Relaxed structures from a DFT study of the C11b MoSi2(110) / 7.1 B atoms per nm² / C11b MoSi2(110) junction

They can include metastable forms and reference structures, such as a clean host or a free molecule. Learned potentials proposed many of the starting structures, and made any amorphous part.

The stack (B5Mo39Si78), relaxed in r2SCAN under constraints:
122
Lattice="9.0347 0 0 4.4961 7.8366 0 0 0 36" pbc="T T F"
Si 1.114 0.645 6.5
Si 5.632 0.645 6.5
Mo 3.383 1.959 6.5
Mo 7.9 1.959 6.5
Si 5.651 3.273 6.5
Si 10.168 3.273 6.5
Si 3.362 4.564 6.5
Si 7.88 4.564 6.5
Mo 5.631 5.877 6.5
Mo 10.148 5.877 6.5
Si 7.899 7.191 6.5
Si 12.417 7.191 6.5
Mo 0 0 8.764
Mo 4.517 0 8.764
Si 2.268 1.314 8.764
Si 6.786 1.314 8.764
Si 4.497 2.604 8.764
Si 9.014 2.604 8.764
Mo 2.248 3.918 8.764
Mo 6.765 3.918 8.764
Si 4.516 5.232 8.764
Si 9.034 5.232 8.764
Si 6.745 6.523 8.764
Si 11.262 6.523 8.764
Si 1.113 0.644 11.015
Si 5.627 0.644 11.022
Mo 3.382 1.963 11.038
Mo 7.901 1.959 11.033
Si 5.653 3.274 11.021
Si 10.171 3.275 11.018
Si 3.36 4.562 11.017
Si 7.878 4.564 11.017
Mo 5.63 5.878 11.031
Mo 10.15 5.874 11.038
Si 7.904 7.194 11.026
Si 12.416 7.191 11.016
Mo 4.515 0.006 13.311
Si 2.275 1.314 13.286
Si 6.788 1.311 13.274
Si 4.493 2.599 13.294
Si 9.023 2.606 13.272
Mo 2.248 3.917 13.325
Mo 6.77 3.916 13.292
Si 4.516 5.22 13.272
Si 9.036 5.241 13.295
Si 6.749 6.524 13.274
Si 11.249 6.528 13.288
Mo 4.497 7.833 13.294
Si 1.143 0.63 15.498
Mo 7.905 1.985 15.51
Si 5.662 3.236 15.524
Si 10.113 3.301 15.536
Si 3.402 4.549 15.532
Si 7.893 4.577 15.523
Mo 5.62 5.865 15.507
Si 7.849 7.188 15.545
Si 12.381 7.19 15.491
Si 5.689 0.668 15.617
Mo 3.402 1.908 15.605
Mo 10.124 5.913 15.578
B 3.15 0.549 17.513
B 4.876 1.268 17.459
B 10.254 7.38 17.491
Si 7.864 0.619 17.696
Mo 1.142 1.924 17.695
Si 3.281 3.3 17.732
Si 7.678 3.258 17.678
Si 10.101 4.594 17.725
Si 5.579 4.687 17.724
Mo 7.814 5.927 17.744
Mo 12.346 5.901 17.708
Si 5.587 7.233 17.685
B 5.557 2.688 18.143
B 8.951 7.815 18.617
Si 9.013 1.265 19.932
Si 6.723 2.529 19.909
Si 2.184 2.592 19.941
Mo 4.454 3.92 19.948
Mo 8.952 3.877 19.918
Si 11.25 5.202 19.943
Si 4.438 6.549 19.948
Mo 6.766 7.826 19.918
Mo 11.207 7.785 19.95
Si 6.722 5.22 19.99
Si 4.454 1.417 20.104
Si 9.007 6.361 20.083
Si 3.318 0.619 22.246
Si 7.844 0.628 22.21
Mo 5.596 1.94 22.22
Mo 10.113 1.939 22.196
Si 7.866 3.247 22.231
Si 3.344 3.27 22.238
Si 5.571 4.549 22.247
Si 10.092 4.528 22.228
Mo 7.843 5.851 22.221
Mo 12.357 5.868 22.195
Si 5.606 7.176 22.215
Si 10.117 7.174 22.253
Si 4.481 1.296 24.487
Si 8.998 1.296 24.487
Si 2.192 2.586 24.487
Si 6.709 2.586 24.487
Mo 4.46 3.9 24.487
Mo 8.978 3.9 24.487
Si 6.729 5.214 24.487
Si 11.246 5.214 24.487
Si 4.44 6.505 24.487
Si 8.957 6.505 24.487
Mo 6.708 7.818 24.487
Mo 11.226 7.818 24.487
Si 3.327 0.627 26.751
Si 7.844 0.627 26.751
Mo 5.595 1.941 26.751
Mo 10.112 1.941 26.751
Si 3.346 3.255 26.751
Si 7.863 3.255 26.751
Si 5.575 4.545 26.751
Si 10.092 4.545 26.751
Mo 7.843 5.859 26.751
Mo 12.36 5.859 26.751
Si 5.594 7.173 26.751
Si 10.111 7.173 26.751

The stack (B5Mo39Si78), relaxed in r2SCAN under constraints:
122
Lattice="9.0347 0 0 4.4961 7.8366 0 0 0 36" pbc="T T F"
Si 1.114 0.645 6.5
Si 5.632 0.645 6.5
Mo 3.383 1.959 6.5
Mo 7.9 1.959 6.5
Si 5.651 3.273 6.5
Si 10.168 3.273 6.5
Si 3.362 4.564 6.5
Si 7.88 4.564 6.5
Mo 5.631 5.877 6.5
Mo 10.148 5.877 6.5
Si 7.899 7.191 6.5
Si 12.417 7.191 6.5
Mo 0 0 8.764
Mo 4.517 0 8.764
Si 2.268 1.314 8.764
Si 6.786 1.314 8.764
Si 4.497 2.604 8.764
Si 9.014 2.604 8.764
Mo 2.248 3.918 8.764
Mo 6.765 3.918 8.764
Si 4.516 5.232 8.764
Si 9.034 5.232 8.764
Si 6.745 6.523 8.764
Si 11.262 6.523 8.764
Si 1.115 0.647 11.023
Si 5.633 0.645 11.016
Mo 3.381 1.957 11.037
Mo 7.903 1.959 11.038
Si 5.65 3.273 11.018
Si 10.17 3.273 11.028
Si 3.359 4.56 11.02
Si 7.884 4.566 11.007
Mo 5.629 5.879 11.037
Mo 10.147 5.877 11.038
Si 7.896 7.19 11.006
Si 12.418 7.193 11.018
Mo 9.034 0.004 13.324
Si 2.277 1.314 13.298
Si 6.788 1.318 13.266
Si 4.497 2.61 13.288
Si 9.014 2.608 13.3
Mo 2.25 3.92 13.313
Mo 6.768 3.924 13.282
Si 4.509 5.245 13.268
Si 9.028 5.216 13.299
Si 6.751 6.531 13.287
Si 11.268 6.506 13.278
Mo 9.017 7.831 13.287
Si 5.671 0.473 15.415
Si 5.618 3.458 15.43
Si 1.11 0.722 15.539
Mo 3.397 1.976 15.549
Si 7.896 7.173 15.533
Mo 7.875 1.936 15.584
Si 10.185 3.244 15.574
Si 7.872 4.52 15.599
Si 3.373 4.575 15.588
Mo 10.141 5.849 15.588
Mo 5.648 5.922 15.559
Si 12.418 7.162 15.574
B 5.604 1.966 16.725
B 6.75 7.033 17.301
Si 8.973 2.622 17.84
Si 9.065 5.168 17.825
Si 2.269 1.341 17.859
Mo 2.271 3.948 17.865
B 5.785 5.824 17.87
Si 11.305 6.487 17.886
Mo 8.92 7.745 17.876
Mo 4.536 7.781 17.851
Si 6.881 1.206 18.018
B 4.268 5.237 18.04
Si 4.512 2.934 18.067
B 7.353 5.984 18.608
Si 1.126 0.652 20.14
Mo 3.369 1.951 20.136
Mo 7.916 1.951 20.135
Si 5.676 3.269 20.146
Si 7.897 4.516 20.133
Si 5.628 0.633 20.154
Si 10.175 3.271 20.159
Si 3.362 4.596 20.157
Mo 5.603 5.886 20.152
Mo 10.169 5.874 20.156
Si 7.877 7.245 20.213
Si 12.397 7.182 20.171
Mo 0.001 0.003 22.388
Si 2.265 1.317 22.425
Si 6.784 1.313 22.424
Si 4.502 2.61 22.397
Si 9.019 2.611 22.434
Mo 2.25 3.912 22.411
Mo 6.77 3.918 22.402
Si 4.515 5.226 22.425
Si 9.029 5.231 22.404
Si 6.745 6.52 22.427
Si 11.262 6.515 22.422
Mo 9.016 7.835 22.41
Si 1.116 0.645 24.676
Si 5.634 0.645 24.676
Mo 3.385 1.959 24.676
Mo 7.902 1.959 24.676
Si 5.653 3.273 24.676
Si 10.17 3.273 24.676
Si 3.364 4.563 24.676
Si 7.882 4.563 24.676
Mo 5.633 5.877 24.676
Mo 10.15 5.877 24.676
Si 7.901 7.191 24.676
Si 12.418 7.191 24.676
Mo 0.002 0 26.94
Mo 4.519 0 26.94
Si 2.27 1.314 26.94
Si 6.788 1.314 26.94
Si 4.499 2.604 26.94
Si 9.016 2.604 26.94
Mo 2.25 3.918 26.94
Mo 6.767 3.918 26.94
Si 4.518 5.232 26.94
Si 9.036 5.232 26.94
Si 6.747 6.522 26.94
Si 11.264 6.522 26.94

The stack (B5Mo39Si78), relaxed in r2SCAN under constraints:
122
Lattice="9.0347 0 0 4.4961 7.8366 0 0 0 36" pbc="T T F"
Si 1.114 0.645 6.5
Si 5.632 0.645 6.5
Mo 3.383 1.959 6.5
Mo 7.9 1.959 6.5
Si 5.651 3.273 6.5
Si 10.168 3.273 6.5
Si 3.362 4.564 6.5
Si 7.88 4.564 6.5
Mo 5.631 5.877 6.5
Mo 10.148 5.877 6.5
Si 7.899 7.191 6.5
Si 12.417 7.191 6.5
Mo 0 0 8.764
Mo 4.517 0 8.764
Si 2.268 1.314 8.764
Si 6.786 1.314 8.764
Si 4.497 2.604 8.764
Si 9.014 2.604 8.764
Mo 2.248 3.918 8.764
Mo 6.765 3.918 8.764
Si 4.516 5.232 8.764
Si 9.034 5.232 8.764
Si 6.745 6.523 8.764
Si 11.262 6.523 8.764
Si 1.114 0.646 11.021
Si 5.632 0.645 11.026
Mo 3.383 1.96 11.033
Mo 7.898 1.958 11.035
Si 5.652 3.271 11.018
Si 10.165 3.273 11.019
Si 3.364 4.566 11.005
Si 7.88 4.563 11.027
Mo 5.633 5.877 11.029
Mo 10.146 5.877 11.04
Si 7.9 7.191 11.02
Si 12.416 7.191 11.023
Mo 4.515 0.009 13.312
Si 2.274 1.306 13.283
Si 6.788 1.314 13.302
Si 4.506 2.605 13.277
Si 9.009 2.606 13.283
Mo 2.257 3.912 13.287
Mo 6.773 3.921 13.314
Si 4.527 5.23 13.268
Si 9.001 5.227 13.313
Si 6.75 6.526 13.278
Si 11.26 6.524 13.281
Mo 4.497 7.833 13.299
Si 10.236 3.198 15.414
Si 5.662 3.261 15.535
B 7.552 4.487 15.46
Si 3.367 4.612 15.503
Mo 5.662 5.845 15.528
Mo 10.133 5.874 15.529
Si 7.904 7.11 15.548
Si 12.403 7.179 15.538
Si 1.131 0.614 15.558
Si 5.648 0.618 15.556
Mo 3.378 1.964 15.615
Mo 7.918 1.979 15.563
B 8.818 4.146 16.555
B 2.989 3.859 17.393
Si 2.321 1.165 17.847
Si 6.8 1.245 17.821
Mo 6.797 3.848 17.788
Si 4.6 5.153 17.753
B 9.316 5.315 17.809
Si 6.823 6.414 17.801
Si 11.227 6.481 17.784
Mo 9.03 7.737 17.816
Mo 4.517 7.773 17.81
Si 4.537 2.527 17.877
Si 9.075 2.536 17.952
B 10.662 4.122 18.375
Mo 10.133 5.742 20.021
Mo 5.603 5.751 20.05
Si 1.125 0.518 20.102
Si 5.641 0.532 20.084
Mo 3.405 1.804 20.128
Mo 7.906 1.844 20.09
Si 10.185 3.11 20.141
Si 5.657 3.153 20.074
Si 3.333 4.413 20.095
Si 7.876 4.471 20.072
Si 7.891 7.067 20.074
Si 12.409 7.066 20.08
Mo 2.246 3.801 22.346
Mo 6.767 3.801 22.336
Si 4.512 5.11 22.344
Si 6.74 6.396 22.344
Mo 4.492 7.711 22.34
Mo 9.02 7.704 22.325
Si 2.267 1.183 22.364
Si 6.785 1.192 22.354
Si 4.506 2.487 22.361
Si 9.006 2.485 22.366
Si 9.032 5.109 22.355
Si 11.262 6.398 22.358
Si 1.113 0.52 24.61
Si 5.63 0.52 24.61
Mo 3.381 1.834 24.61
Mo 7.899 1.834 24.61
Si 5.65 3.148 24.61
Si 10.167 3.148 24.61
Si 3.361 4.439 24.61
Si 7.878 4.439 24.61
Mo 5.629 5.753 24.61
Mo 10.147 5.753 24.61
Si 7.898 7.066 24.61
Si 12.415 7.066 24.61
Si 2.267 1.189 26.874
Si 6.785 1.189 26.874
Si 4.496 2.48 26.874
Si 9.013 2.48 26.874
Mo 2.247 3.793 26.874
Mo 6.764 3.793 26.874
Si 4.515 5.107 26.874
Si 9.033 5.107 26.874
Si 6.744 6.398 26.874
Si 11.261 6.398 26.874
Mo 4.495 7.712 26.874
Mo 9.012 7.712 26.874

The stack (B5Mo39Si78), relaxed in r2SCAN under constraints:
122
Lattice="9.0347 0 0 4.4961 7.8366 0 0 0 36" pbc="T T F"
Si 1.114 0.645 6.5
Si 5.632 0.645 6.5
Mo 3.383 1.959 6.5
Mo 7.9 1.959 6.5
Si 5.651 3.273 6.5
Si 10.168 3.273 6.5
Si 3.362 4.564 6.5
Si 7.88 4.564 6.5
Mo 5.631 5.877 6.5
Mo 10.148 5.877 6.5
Si 7.899 7.191 6.5
Si 12.417 7.191 6.5
Mo 0 0 8.764
Mo 4.517 0 8.764
Si 2.268 1.314 8.764
Si 6.786 1.314 8.764
Si 4.497 2.604 8.764
Si 9.014 2.604 8.764
Mo 2.248 3.918 8.764
Mo 6.765 3.918 8.764
Si 4.516 5.232 8.764
Si 9.034 5.232 8.764
Si 6.745 6.523 8.764
Si 11.262 6.523 8.764
Si 1.116 0.644 11.019
Si 5.628 0.645 11.018
Mo 3.382 1.961 11.04
Mo 7.9 1.957 11.041
Si 5.653 3.272 11.022
Si 10.164 3.272 11.005
Si 3.361 4.562 11.011
Si 7.881 4.566 11.008
Mo 5.634 5.879 11.039
Mo 10.147 5.877 11.041
Si 7.902 7.194 11.029
Si 12.419 7.192 11.013
Mo 4.516 0.004 13.316
Si 2.268 1.318 13.29
Si 6.784 1.302 13.281
Si 4.498 2.6 13.294
Si 9.016 2.605 13.271
Mo 6.76 3.917 13.302
Mo 11.274 3.92 13.29
Si 4.521 5.229 13.251
Si 9.015 5.231 13.307
Si 6.753 6.52 13.295
Si 11.252 6.54 13.266
Mo 4.503 7.829 13.32
Si 3.257 4.688 15.393
Si 1.133 0.659 15.55
Si 5.791 3.163 15.48
Si 10.158 3.258 15.537
Si 12.399 7.205 15.547
Si 5.666 0.642 15.645
Mo 7.915 1.926 15.561
Mo 3.393 1.992 15.589
Si 7.857 4.537 15.641
Mo 5.611 5.855 15.585
Mo 10.139 5.893 15.564
Si 7.899 7.244 15.553
B 4.422 3.815 16.771
B 7.012 1.371 17.693
Si 9.078 5.087 17.687
Si 6.655 6.667 17.663
Mo 8.979 0.06 17.834
B 4.26 2.452 17.843
Si 8.846 2.707 17.797
Mo 2.299 3.95 17.824
Si 11.235 6.636 17.821
Mo 4.5 0.092 17.881
Si 2.233 1.395 17.851
Si 4.499 5.404 17.995
B 5.716 1.951 18.699
B 7.937 6.014 19.008
Si 1.085 0.751 20.108
Mo 3.386 2.034 20.102
Mo 7.868 1.992 20.068
Si 10.192 3.293 20.088
Si 5.618 3.45 20.114
Si 3.328 4.651 20.129
Mo 10.127 5.929 20.115
Mo 5.658 5.96 20.118
Si 12.406 7.222 20.114
Si 5.683 0.585 20.236
Si 7.916 4.448 20.234
Si 7.809 7.444 20.326
Mo 4.515 0.075 22.398
Mo 9.023 0.067 22.353
Si 2.252 1.398 22.408
Si 6.784 1.381 22.423
Si 4.494 2.683 22.383
Si 9.006 2.662 22.395
Mo 6.753 3.98 22.382
Mo 11.272 3.982 22.371
Si 4.503 5.3 22.399
Si 9.028 5.288 22.406
Si 6.73 6.583 22.449
Si 11.256 6.576 22.399
Si 1.105 0.711 24.66
Si 5.622 0.711 24.66
Mo 3.373 2.024 24.66
Mo 7.891 2.024 24.66
Si 5.642 3.338 24.66
Si 10.159 3.338 24.66
Si 3.353 4.629 24.66
Si 7.87 4.629 24.66
Mo 5.621 5.943 24.66
Mo 10.139 5.943 24.66
Si 7.89 7.257 24.66
Si 12.407 7.257 24.66
Mo 4.508 0.065 26.924
Mo 9.025 0.065 26.924
Si 2.259 1.379 26.924
Si 6.777 1.379 26.924
Si 4.488 2.67 26.924
Si 9.005 2.67 26.924
Mo 6.756 3.984 26.924
Mo 11.273 3.984 26.924
Si 4.507 5.297 26.924
Si 9.025 5.297 26.924
Si 6.736 6.588 26.924
Si 11.253 6.588 26.924

The stack (B5Mo43Si86), relaxed in r2SCAN under constraints:
134
Lattice="9.0347 0 0 4.4961 7.8366 0 0 0 36" pbc="T T F"
Si 1.114 0.645 6.5
Si 5.632 0.645 6.5
Mo 3.383 1.959 6.5
Mo 7.9 1.959 6.5
Si 5.651 3.273 6.5
Si 10.168 3.273 6.5
Si 3.362 4.564 6.5
Si 7.88 4.564 6.5
Mo 5.631 5.877 6.5
Mo 10.148 5.877 6.5
Si 7.899 7.191 6.5
Si 12.417 7.191 6.5
Mo 0 0 8.764
Mo 4.517 0 8.764
Si 2.268 1.314 8.764
Si 6.786 1.314 8.764
Si 4.497 2.604 8.764
Si 9.014 2.604 8.764
Mo 2.248 3.918 8.764
Mo 6.765 3.918 8.764
Si 4.516 5.232 8.764
Si 9.034 5.232 8.764
Si 6.745 6.523 8.764
Si 11.262 6.523 8.764
Si 1.115 0.644 11.025
Si 5.632 0.647 11.021
Mo 3.385 1.957 11.027
Mo 7.9 1.961 11.03
Si 5.65 3.273 11.026
Si 10.17 3.271 11.022
Si 3.363 4.562 11.023
Si 7.876 4.561 11.022
Mo 5.633 5.875 11.032
Mo 10.146 5.879 11.026
Si 7.9 7.194 11.023
Si 12.423 7.193 11.025
Mo 4.516 0.015 13.297
Si 2.271 1.316 13.301
Si 6.793 1.307 13.289
Si 4.49 2.611 13.296
Si 9.012 2.595 13.287
Mo 2.249 3.909 13.279
Mo 6.76 3.916 13.313
Si 4.52 5.226 13.294
Si 9.029 5.23 13.274
Si 6.744 6.525 13.288
Si 11.263 6.521 13.259
Mo 4.5 7.83 13.301
Si 5.684 0.641 15.527
Mo 7.926 1.916 15.542
Si 10.137 3.258 15.501
Si 7.925 4.545 15.525
Mo 10.131 5.835 15.458
Si 12.392 7.119 15.518
Si 7.872 7.216 15.525
Si 1.174 0.626 15.583
Mo 3.385 1.998 15.571
Si 5.609 3.292 15.56
Si 3.339 4.566 15.568
Mo 5.63 5.906 15.563
B 4.297 6.406 17.424
B 3.231 3.28 17.558
Si 3.376 0.689 17.737
Mo 5.688 1.945 17.72
Mo 1.193 1.958 17.723
Si 7.939 3.288 17.724
Si 10.365 4.562 17.66
Mo 7.883 5.909 17.7
Si 10.056 7.211 17.662
B 5.797 7.259 17.652
Si 8.014 0.647 17.761
Si 5.698 4.553 17.757
B 3.532 4.921 18.148
B 11.845 6.467 18.283
Si 4.579 1.318 19.944
Si 2.32 2.596 19.933
Mo 9.128 3.954 19.916
Mo 2.297 0.003 19.951
Mo 6.845 0.021 20.009
Si 9.107 1.333 19.963
Si 6.813 2.625 19.961
Mo 4.573 3.92 19.974
Si 6.83 5.238 19.951
Si 11.383 5.24 20.018
Si 4.579 6.551 20.033
Si 9.031 6.55 19.964
Si 3.428 0.656 22.206
Si 7.949 0.663 22.233
Mo 1.182 1.976 22.22
Mo 5.696 1.972 22.222
Si 3.448 3.278 22.24
Si 7.974 3.287 22.218
Si 5.68 4.571 22.218
Si 10.191 4.568 22.243
Mo 3.433 5.885 22.238
Mo 7.951 5.883 22.219
Si 10.213 7.2 22.245
Si 5.707 7.208 22.251
Mo 2.316 0.009 24.488
Mo 6.834 0.01 24.491
Si 4.584 1.323 24.49
Si 9.102 1.326 24.494
Si 2.297 2.613 24.496
Si 6.812 2.615 24.49
Mo 4.564 3.927 24.492
Mo 9.081 3.929 24.489
Si 6.832 5.239 24.492
Si 11.351 5.242 24.503
Si 4.545 6.531 24.504
Si 9.06 6.534 24.496
Si 3.43 0.656 26.755
Si 7.948 0.656 26.755
Mo 1.182 1.969 26.755
Mo 5.699 1.969 26.755
Si 3.45 3.283 26.755
Si 7.967 3.283 26.755
Si 5.678 4.574 26.755
Si 10.196 4.574 26.755
Mo 3.43 5.888 26.755
Mo 7.947 5.888 26.755
Si 5.698 7.201 26.755
Si 10.215 7.201 26.755
Mo 2.316 0.01 29.019
Mo 6.834 0.01 29.019
Si 4.585 1.324 29.019
Si 9.102 1.324 29.019
Si 2.296 2.615 29.019
Si 6.813 2.615 29.019
Mo 4.564 3.928 29.019
Mo 9.082 3.928 29.019
Si 6.833 5.242 29.019
Si 11.35 5.242 29.019
Si 4.544 6.533 29.019
Si 9.061 6.533 29.019

The stack (B5Mo42Si84), relaxed in r2SCAN under constraints:
131
Lattice="9.0347 0 0 4.4961 7.8366 0 0 0 36" pbc="T T F"
Si 1.114 0.645 6.5
Si 5.632 0.645 6.5
Mo 3.383 1.959 6.5
Mo 7.9 1.959 6.5
Si 5.651 3.273 6.5
Si 10.168 3.273 6.5
Si 3.362 4.564 6.5
Si 7.88 4.564 6.5
Mo 5.631 5.877 6.5
Mo 10.148 5.877 6.5
Si 7.899 7.191 6.5
Si 12.417 7.191 6.5
Mo 0 0 8.764
Mo 4.517 0 8.764
Si 2.268 1.314 8.764
Si 6.786 1.314 8.764
Si 4.497 2.604 8.764
Si 9.014 2.604 8.764
Mo 2.248 3.918 8.764
Mo 6.765 3.918 8.764
Si 4.516 5.232 8.764
Si 9.034 5.232 8.764
Si 6.745 6.523 8.764
Si 11.262 6.523 8.764
Si 1.113 0.643 11.013
Si 5.627 0.642 11.019
Mo 3.38 1.962 11.026
Mo 7.902 1.956 11.028
Si 5.651 3.278 11.02
Si 10.17 3.275 11.02
Si 3.368 4.567 11.025
Si 7.881 4.567 11.027
Mo 5.629 5.881 11.032
Mo 10.152 5.876 11.03
Si 7.896 7.189 11.031
Si 12.414 7.188 11.02
Mo 9.026 0 13.3
Si 2.267 1.295 13.268
Si 6.76 1.328 13.266
Si 4.516 2.599 13.268
Si 9.004 2.613 13.28
Mo 2.269 3.906 13.303
Mo 6.759 3.935 13.294
Si 4.515 5.241 13.32
Si 9.047 5.237 13.294
Si 6.731 6.518 13.321
Si 11.271 6.521 13.292
Mo 9.005 7.833 13.299
Si 1.082 0.688 15.498
Mo 3.384 1.938 15.508
Mo 7.893 1.99 15.483
Si 10.168 3.236 15.472
Si 3.492 4.394 15.512
Si 7.909 4.658 15.499
Mo 10.169 5.942 15.53
Si 7.892 7.111 15.528
Si 12.29 7.375 15.471
Si 5.648 0.657 15.578
Si 5.683 3.245 15.568
Mo 5.64 5.79 15.622
B 12.385 5.911 16.808
B 6.826 4.142 17.235
Si 8.931 1.301 17.626
Si 2.225 2.657 17.618
Mo 9.09 3.953 17.6
Si 9.016 6.534 17.645
Mo 6.681 7.833 17.645
Si 4.458 1.364 17.674
B 11.168 5.086 17.696
B 4.637 6.486 17.847
B 6.004 5.478 18.002
Si 4.527 2.751 19.613
Si 4.516 5.273 19.585
Mo 4.551 0.022 19.745
Si 6.799 1.357 19.692
Si 9.023 2.631 19.735
Mo 6.783 3.959 19.676
Mo 11.29 4.007 19.72
Si 11.274 6.614 19.688
Mo 9.009 0.083 19.766
Si 2.208 1.389 19.771
Si 8.997 5.288 19.751
Si 6.826 6.508 19.759
Mo 3.397 2.019 21.933
Si 5.668 3.304 21.911
Si 3.378 4.625 21.948
Mo 5.647 5.907 21.943
Si 1.12 0.684 21.965
Si 5.654 0.708 21.951
Mo 7.913 2.005 21.974
Si 10.174 3.323 21.957
Si 7.883 4.597 21.951
Mo 10.151 5.925 21.952
Si 7.902 7.242 21.98
Si 12.421 7.219 21.957
Mo 4.525 0.048 24.221
Mo 9.043 0.041 24.223
Si 2.278 1.361 24.214
Si 6.79 1.359 24.219
Si 4.509 2.654 24.212
Si 9.023 2.65 24.221
Mo 6.771 3.964 24.221
Mo 11.293 3.963 24.218
Si 4.524 5.273 24.215
Si 9.04 5.276 24.22
Si 6.751 6.564 24.215
Si 11.271 6.569 24.219
Si 1.121 0.69 26.479
Si 5.639 0.69 26.479
Mo 3.39 2.003 26.479
Mo 7.907 2.003 26.479
Si 5.658 3.317 26.479
Si 10.176 3.317 26.479
Si 3.369 4.608 26.479
Si 7.887 4.608 26.479
Mo 5.638 5.922 26.479
Mo 10.155 5.922 26.479
Si 7.906 7.236 26.479
Si 12.424 7.236 26.479
Mo 4.524 0.044 28.743
Mo 9.042 0.044 28.743
Si 2.276 1.358 28.743
Si 6.793 1.358 28.743
Si 4.504 2.649 28.743
Si 9.021 2.649 28.743
Mo 6.773 3.963 28.743
Mo 11.29 3.963 28.743
Si 4.524 5.276 28.743
Si 9.041 5.276 28.743
Si 6.752 6.567 28.743
Si 11.269 6.567 28.743

One of the parted halves (B5Mo19Si38), relaxed in r2SCAN with the first 24 atoms held:
62
Lattice="9.0347 0 0 4.4961 7.8366 0 0 0 36" pbc="T T F"
Si 1.218 0.705 24.642
Si 5.735 0.705 24.642
Mo 3.486 2.019 24.642
Mo 8.004 2.019 24.642
Si 5.755 3.333 24.642
Si 10.272 3.333 24.642
Si 3.466 4.624 24.642
Si 7.983 4.624 24.642
Mo 5.734 5.937 24.642
Mo 10.252 5.937 24.642
Si 8.003 7.251 24.642
Si 12.52 7.251 24.642
Mo 0.104 0.06 26.906
Mo 4.621 0.06 26.906
Si 2.372 1.374 26.906
Si 6.89 1.374 26.906
Si 4.601 2.664 26.906
Si 9.118 2.664 26.906
Mo 2.352 3.978 26.906
Mo 6.869 3.978 26.906
Si 4.62 5.292 26.906
Si 9.138 5.292 26.906
Si 6.849 6.583 26.906
Si 11.366 6.583 26.906
B 3.971 5.838 17.323
B 6.698 7.418 17.325
B 5.645 6.092 17.684
Si 2.337 1.538 17.811
Si 11.241 6.695 17.811
Si 6.837 1.35 17.883
Si 4.625 2.563 17.863
Si 9.166 2.697 17.883
Si 9.214 5.221 17.863
Mo 9.087 0.149 17.954
Mo 2.518 4.082 17.976
Mo 8.945 7.804 17.976
B 4.785 4.593 18.12
B 7.375 6.091 18.117
Si 1.223 0.719 20.102
Si 5.721 0.692 20.107
Mo 3.492 2.024 20.139
Mo 7.986 2.051 20.124
Si 5.769 3.342 20.08
Si 10.291 3.339 20.107
Si 3.485 4.647 20.131
Si 7.968 4.616 20.081
Mo 5.743 5.923 20.096
Mo 10.245 5.935 20.139
Si 7.973 7.246 20.131
Si 12.506 7.254 20.102
Mo 0.105 0.058 22.366
Mo 4.618 0.055 22.393
Si 2.368 1.374 22.382
Si 6.879 1.378 22.373
Si 4.608 2.668 22.368
Si 9.119 2.676 22.373
Mo 2.357 3.979 22.393
Mo 6.867 3.982 22.397
Si 4.624 5.286 22.38
Si 9.131 5.288 22.368
Si 6.852 6.576 22.38
Si 11.367 6.586 22.382

One of the parted halves (BMo20Si40), relaxed in r2SCAN with the first 24 atoms held:
61
Lattice="9.0347 0 0 4.4961 7.8366 0 0 0 36" pbc="T T F"
Si 1.114 0.645 6.5
Si 5.632 0.645 6.5
Mo 3.383 1.959 6.5
Mo 7.9 1.959 6.5
Si 5.651 3.273 6.5
Si 10.168 3.273 6.5
Si 3.362 4.564 6.5
Si 7.88 4.564 6.5
Mo 5.631 5.877 6.5
Mo 10.148 5.877 6.5
Si 7.899 7.191 6.5
Si 12.417 7.191 6.5
Mo 0 0 8.764
Mo 4.517 0 8.764
Si 2.268 1.314 8.764
Si 6.786 1.314 8.764
Si 4.497 2.604 8.764
Si 9.014 2.604 8.764
Mo 2.248 3.918 8.764
Mo 6.765 3.918 8.764
Si 4.516 5.232 8.764
Si 9.034 5.232 8.764
Si 6.745 6.523 8.764
Si 11.262 6.523 8.764
Si 5.643 0.648 11.035
Si 1.117 0.653 11.028
Mo 3.384 1.958 11.009
Mo 7.903 1.964 11.014
Si 5.65 3.272 11.031
Si 10.16 3.27 11.039
Si 3.362 4.566 11.031
Si 7.887 4.567 11.039
Mo 5.628 5.88 11.009
Mo 10.144 5.874 11.014
Si 7.895 7.185 11.028
Si 12.404 7.189 11.035
Mo 9.025 0.008 13.255
Si 2.271 1.307 13.291
Si 6.791 1.326 13.323
Si 4.513 2.603 13.281
Si 9.017 2.614 13.347
Mo 2.255 3.912 13.267
Mo 6.756 3.927 13.267
Si 4.498 5.235 13.281
Si 9.028 5.225 13.347
Si 6.74 6.531 13.291
Si 11.254 6.512 13.323
Mo 9.02 7.831 13.255
Mo 3.472 1.917 15.416
Mo 5.539 5.922 15.416
Si 1.13 0.609 15.537
Si 5.679 0.589 15.525
Mo 7.966 2.012 15.515
Si 5.61 3.307 15.542
Si 3.4 4.532 15.542
Mo 10.079 5.827 15.515
Si 7.88 7.23 15.537
Si 12.366 7.251 15.525
Si 10.42 3.108 15.643
Si 7.625 4.732 15.643
B 9.022 3.92 16.577
